Relaxed point defects in V5C2 (C2/c)

Each is one defect in a periodic cell, named by the atoms that it adds and removes. Nearby atoms may have rearranged, and its site needn't be the most stable one. Unless it was free, the lattice is the bulk crystal's, which may come from another functional.

One interstitial Li atom (C20LiV50), relaxed in r2SCAN with the lattice free:
71
Lattice="-6.3466 2.4487 5.3268 5.6787 7.4656 -0.0143 -4.9278 7.4407 -5.3489" pbc="T T T"
V -0.359 12.823 -4.941
V -1.859 10.18 -4.729
V -5.087 7.866 -4.024
V -2.626 12.846 -3.728
V -2.686 7.938 -3.625
C -0.742 13.917 -3.178
C -0.722 8.888 -3.137
V -4.17 10.333 -3.111
V 1.561 12.847 -3.129
Li -1.753 10.587 -2.679
V -6.384 9.483 -2.274
V -0.683 7.016 -2.235
C -4.189 8.487 -2.213
C 1.528 10.98 -2.234
V -0.507 12.162 -2.183
C -4.099 13.443 -2.228
V -2.203 4.407 -1.585
V -2.188 14.401 -1.629
V 0.207 4.542 -1.357
V 0.196 9.507 -1.351
V -5.443 11.98 -1.358
V -5.43 7.024 -1.335
V -2.282 9.183 -1.248
V -3.02 6.849 -1.062
V 2.617 9.401 -1.136
V -8.68 9.44 -1.043
V -3.058 11.936 -1.042
C -6.661 13.469 -0.559
C -1.083 5.971 -0.457
C -6.762 8.453 -0.476
C 4.554 8.495 -0.494
C -1.146 10.969 -0.529
V -4.492 14.491 -0.453
V -4.488 4.525 -0.418
V 1.183 7.015 -0.443
V -4.578 9.502 -0.431
V -1.081 2.889 0.397
C 1.171 3.893 0.428
C -4.482 6.38 0.447
V -0.985 7.816 0.434
C -10.126 8.884 0.449
C 1.177 8.878 0.424
V -6.715 10.289 0.427
V -1.041 12.812 0.407
C -4.497 11.372 0.45
V 3.116 7.942 1.006
V -2.534 5.483 1.086
V -8.201 7.936 1.078
V -2.55 10.462 1.071
V -0.098 5.351 1.323
V -5.785 7.83 1.315
V -0.144 10.33 1.276
V -5.808 12.821 1.288
V -3.364 7.982 1.503
V -3.4 2.978 1.556
V -3.363 12.928 1.567
C -1.405 3.89 2.179
V -4.909 5.349 2.204
C -7.105 6.37 2.193
V 0.83 7.86 2.231
C -1.425 8.882 2.184
V -4.894 10.328 2.215
V -1.365 7.028 3.043
C -4.849 3.48 3.078
V -7.064 4.508 3.068
C -4.833 8.467 3.08
V -2.912 4.434 3.634
V -2.891 9.389 3.686
V -0.479 9.499 3.974
V -3.734 6.908 4.149
V -5.276 4.508 4.829
